Relaxed structures from a DFT study of the Σ33 (554)[1-10] symmetric tilt grain boundary in bcc Mo

They can include metastable forms and reference structures, such as a clean host or a free molecule. Learned potentials proposed many of the starting structures, and made any amorphous part.

One form of the boundary (Mo62), relaxed in r2SCAN:
62
Lattice="4.4559 0 0 -2.2279 9.0499 0 0 0 24.5839" pbc="T T T"
Mo -0.072 1.39 0
Mo 2.154 5.247 0.393
Mo 2.154 0.015 0.803
Mo -0.073 3.876 1.17
Mo 2.159 7.708 1.582
Mo 2.154 2.486 1.894
Mo -0.072 6.347 2.367
Mo -0.078 1.105 2.723
Mo 2.16 4.991 3.102
Mo -0.063 8.769 3.549
Mo -0.075 3.601 3.852
Mo 2.159 7.414 4.29
Mo 2.143 2.231 4.414
Mo -0.048 6.041 5.255
Mo -0.003 0.719 5.573
Mo 2.181 4.616 5.635
Mo 2.297 1.878 6.771
Mo 2.271 7.172 6.916
Mo 0.067 3.328 7.146
Mo 0.056 8.417 7.553
Mo 2.311 4.651 8.135
Mo 0.072 0.781 8.446
Mo 0.072 6.029 8.778
Mo 2.298 2.159 9.247
Mo 2.293 7.391 9.559
Mo 0.075 3.548 9.985
Mo 0.071 8.737 10.351
Mo 2.302 4.908 10.752
Mo 0.071 1.061 11.141
Mo 0.072 6.297 11.505
Mo 2.301 2.431 11.935
Mo 2.3 7.66 12.292
Mo 0.074 3.803 12.685
Mo 0.074 9.035 13.094
Mo 2.3 5.174 13.461
Mo 0.069 1.342 13.874
Mo 0.073 6.564 14.186
Mo 2.3 2.703 14.659
Mo 2.306 7.945 15.015
Mo 0.068 4.059 15.394
Mo 2.291 0.281 15.841
Mo 2.303 5.449 16.144
Mo 0.069 1.636 16.582
Mo 0.085 6.819 16.706
Mo 2.276 3.009 17.547
Mo 0.047 4.434 17.927
Mo 2.231 8.331 17.865
Mo -0.069 7.172 19.063
Mo -0.044 1.878 19.208
Mo 2.16 5.722 19.438
Mo 2.172 0.633 19.845
Mo -0.083 4.399 20.427
Mo 2.155 8.269 20.738
Mo 2.156 3.021 21.07
Mo -0.07 6.891 21.539
Mo -0.066 1.659 21.851
Mo 2.153 5.502 22.277
Mo 2.157 0.313 22.643
Mo -0.074 4.142 23.044
Mo 2.157 7.989 23.433
Mo 2.156 2.753 23.797
Mo -0.073 6.619 24.227

One form of the boundary (Mo130), relaxed in r2SCAN:
130
Lattice="8.9117 0 0 -2.2279 9.0499 0 0 0 25.7427" pbc="T T T"
Mo 0.193 5.282 0.107
Mo 4.641 5.279 0.099
Mo 0.183 0.057 0.506
Mo 4.645 0.068 0.491
Mo 2.423 3.903 0.885
Mo 6.858 3.897 0.883
Mo 0.193 7.736 1.266
Mo 4.638 7.743 1.264
Mo 0.182 2.538 1.685
Mo 4.643 2.538 1.665
Mo 6.874 6.353 2.025
Mo 2.42 6.359 2.054
Mo 2.412 1.169 2.449
Mo 6.866 1.163 2.451
Mo 0.188 4.997 2.836
Mo 4.632 4.998 2.821
Mo -2.037 8.833 3.183
Mo 2.413 8.835 3.18
Mo 2.408 3.627 3.619
Mo 6.866 3.609 3.624
Mo 0.209 7.463 3.978
Mo 4.64 7.461 3.981
Mo 0.188 2.279 4.402
Mo 4.61 2.27 4.379
Mo 6.854 6.08 4.664
Mo 2.413 6.06 4.795
Mo 2.413 0.912 5.165
Mo 6.876 0.862 5.186
Mo 4.583 4.699 5.535
Mo 0.239 4.721 5.558
Mo 2.433 8.56 5.748
Mo -2.009 8.567 5.766
Mo 6.812 3.258 6.392
Mo 2.373 3.418 6.547
Mo 0.162 7.176 6.794
Mo 4.472 7.113 6.911
Mo 0.14 2.003 6.989
Mo 4.551 1.996 6.957
Mo 6.85 5.815 7.088
Mo 2.112 8.447 8.153
Mo 6.522 8.414 8.201
Mo -0.078 4.546 8.324
Mo 4.386 4.623 8.307
Mo 2.075 0.74 8.577
Mo 6.56 0.819 8.584
Mo 2.107 5.903 8.94
Mo 6.435 5.962 9.413
Mo -0.199 2.122 9.542
Mo 4.273 2.17 9.501
Mo -0.153 7.307 9.84
Mo 4.237 7.347 9.917
Mo 2.054 3.506 10.171
Mo 6.51 3.474 10.291
Mo 2.052 8.705 10.652
Mo 6.51 8.731 10.715
Mo -0.154 4.871 11.022
Mo 4.23 4.864 11.048
Mo 2.05 1.042 11.395
Mo 6.487 1.043 11.421
Mo 2.04 6.219 11.788
Mo 6.499 6.244 11.907
Mo -0.17 2.412 12.208
Mo 4.259 2.402 12.185
Mo -0.17 7.615 12.581
Mo 4.258 7.622 12.603
Mo 2.043 3.771 12.97
Mo 6.491 3.767 12.978
Mo 2.039 8.982 13.362
Mo 6.501 8.993 13.377
Mo 4.261 5.147 13.756
Mo -0.174 5.153 13.754
Mo 2.046 1.307 14.135
Mo 6.491 1.314 14.138
Mo 2.041 6.512 14.537
Mo 6.502 6.512 14.557
Mo -0.19 2.697 14.896
Mo 4.264 2.691 14.925
Mo -0.182 7.887 15.322
Mo 4.272 7.881 15.321
Mo 2.052 4.051 15.693
Mo 6.496 4.053 15.708
Mo 4.271 0.215 16.052
Mo 8.721 0.217 16.054
Mo -0.182 5.441 16.495
Mo 4.275 5.423 16.491
Mo 6.475 1.587 16.85
Mo 2.044 1.589 16.852
Mo 2.074 6.78 17.25
Mo 6.496 6.771 17.273
Mo -0.171 2.969 17.535
Mo 4.271 2.99 17.666
Mo 4.271 8.138 18.036
Mo -0.192 8.188 18.057
Mo 6.445 4.329 18.43
Mo 2.101 4.351 18.407
Mo 4.251 0.49 18.619
Mo 8.693 0.483 18.637
Mo -0.128 5.792 19.264
Mo 4.311 5.632 19.419
Mo 6.522 1.874 19.666
Mo 2.212 1.937 19.782
Mo 2.133 7.054 19.828
Mo 6.544 7.047 19.86
Mo -0.166 3.235 19.959
Mo 4.572 0.603 21.024
Mo 0.161 0.636 21.073
Mo 2.298 4.427 21.179
Mo 6.762 4.504 21.195
Mo 4.609 8.31 21.448
Mo 0.124 8.231 21.456
Mo 4.576 3.147 21.811
Mo 0.249 3.088 22.284
Mo 2.411 6.88 22.372
Mo 6.883 6.928 22.413
Mo 6.837 1.743 22.711
Mo 2.446 1.703 22.789
Mo 4.63 5.544 23.043
Mo 0.174 5.576 23.162
Mo 4.632 0.345 23.524
Mo 0.174 0.319 23.586
Mo 2.454 4.186 23.919
Mo 6.838 4.179 23.893
Mo 0.197 8.007 24.292
Mo 4.634 8.008 24.267
Mo 4.644 2.83 24.66
Mo 0.185 2.805 24.778
Mo 2.425 6.647 25.056
Mo 6.854 6.637 25.079
Mo 2.425 1.428 25.474
Mo 6.854 1.435 25.452

The cleaved cell (Mo62), relaxed in r2SCAN:
62
Lattice="4.4559 0 0 -2.2279 9.0499 0 0 0 37.5839" pbc="T T F"
Mo 2.331 1.91 7.096
Mo 2.33 7.156 7.452
Mo 0.104 3.241 7.731
Mo 0.103 8.484 8.079
Mo 2.331 4.69 8.402
Mo 0.103 0.827 8.701
Mo 0.102 5.975 9.05
Mo 2.332 2.176 9.533
Mo 2.332 7.397 9.897
Mo 0.103 3.541 10.29
Mo 0.103 8.751 10.678
Mo 2.331 4.923 11.062
Mo 0.104 1.077 11.486
Mo 0.104 6.291 11.848
Mo 2.331 2.441 12.276
Mo 2.331 7.671 12.642
Mo 0.105 3.822 13.032
Mo 0.106 9.048 13.436
Mo 2.331 5.185 13.802
Mo 0.098 1.354 14.219
Mo 0.104 6.578 14.528
Mo 2.329 2.717 14.992
Mo 2.338 7.949 15.344
Mo 0.096 4.068 15.728
Mo 2.32 0.288 16.169
Mo 2.333 5.457 16.479
Mo 0.096 1.642 16.912
Mo 0.117 6.827 17.046
Mo 2.297 3.017 17.879
Mo 2.237 8.336 18.204
Mo 0.067 4.431 18.271
Mo -0.088 7.163 19.402
Mo -0.056 1.866 19.545
Mo 2.143 5.715 19.792
Mo 2.154 0.621 20.204
Mo -0.109 4.383 20.769
Mo 2.134 8.26 21.085
Mo 2.133 3.013 21.429
Mo -0.09 6.883 21.887
Mo -0.086 1.65 22.209
Mo 2.13 5.494 22.624
Mo 2.136 0.308 22.981
Mo -0.097 4.136 23.384
Mo 2.134 7.978 23.769
Mo 2.134 2.748 24.147
Mo -0.097 6.614 24.559
Mo -0.094 1.389 24.924
Mo 2.131 5.217 25.313
Mo 2.133 0.015 25.725
Mo -0.095 3.854 26.103
Mo 2.133 7.703 26.521
Mo 2.132 2.473 26.901
Mo -0.097 6.319 27.294
Mo -0.096 1.124 27.679
Mo 2.131 4.955 28.052
Mo -0.096 8.751 28.536
Mo -0.097 3.599 28.882
Mo 2.131 7.465 29.182
Mo 2.131 2.209 29.501
Mo -0.097 6.016 29.853
Mo -0.096 0.885 30.127
Mo 2.131 4.683 30.488

The cleaved cell (Mo62), relaxed in r2SCAN:
62
Lattice="4.4559 0 0 -2.2279 9.0499 0 0 0 37.5839" pbc="T T F"
Mo 0.044 3.291 6.923
Mo 0.044 8.55 7.283
Mo 2.273 4.628 7.561
Mo 0.045 0.815 7.905
Mo 0.044 6.068 8.222
Mo 2.273 2.21 8.513
Mo 2.272 7.36 8.867
Mo 0.044 3.557 9.364
Mo 0.045 8.778 9.73
Mo 2.273 4.92 10.107
Mo 0.045 1.075 10.509
Mo 0.045 6.314 10.881
Mo 2.273 2.453 11.319
Mo 2.273 7.675 11.681
Mo 0.046 3.813 12.088
Mo 2.274 0.011 12.483
Mo 2.273 5.196 12.849
Mo 0.043 1.36 13.271
Mo 0.045 6.588 13.576
Mo 2.273 2.725 14.058
Mo 2.276 7.961 14.409
Mo 0.042 4.078 14.772
Mo 2.27 0.283 15.216
Mo 2.275 5.471 15.519
Mo 0.045 1.65 15.963
Mo 0.052 6.823 16.101
Mo 2.26 3.031 16.89
Mo 2.236 8.351 17.243
Mo 0.032 4.452 17.319
Mo -0.031 7.224 18.454
Mo -0.019 1.928 18.584
Mo 2.197 5.764 18.797
Mo 2.201 0.696 19.218
Mo -0.041 4.456 19.823
Mo 2.194 8.33 20.114
Mo 2.193 3.073 20.464
Mo -0.032 6.947 20.927
Mo -0.031 1.713 21.249
Mo 2.192 5.56 21.665
Mo 2.194 0.37 22.029
Mo -0.035 4.196 22.424
Mo 2.195 8.037 22.811
Mo 2.194 2.822 23.195
Mo -0.035 6.663 23.59
Mo -0.034 1.463 23.967
Mo 2.193 5.281 24.357
Mo 2.194 0.087 24.745
Mo -0.034 3.919 25.155
Mo 2.193 7.758 25.501
Mo 2.194 2.544 25.933
Mo -0.034 6.38 26.314
Mo -0.034 1.181 26.712
Mo 2.193 5.002 27.124
Mo -0.034 8.842 27.471
Mo -0.034 3.627 27.964
Mo 2.193 7.504 28.252
Mo 2.194 2.288 28.621
Mo -0.035 6.079 29.006
Mo -0.034 0.941 29.299
Mo 2.193 4.786 29.652
Mo -0.034 8.556 29.997
Mo 2.194 7.26 30.661
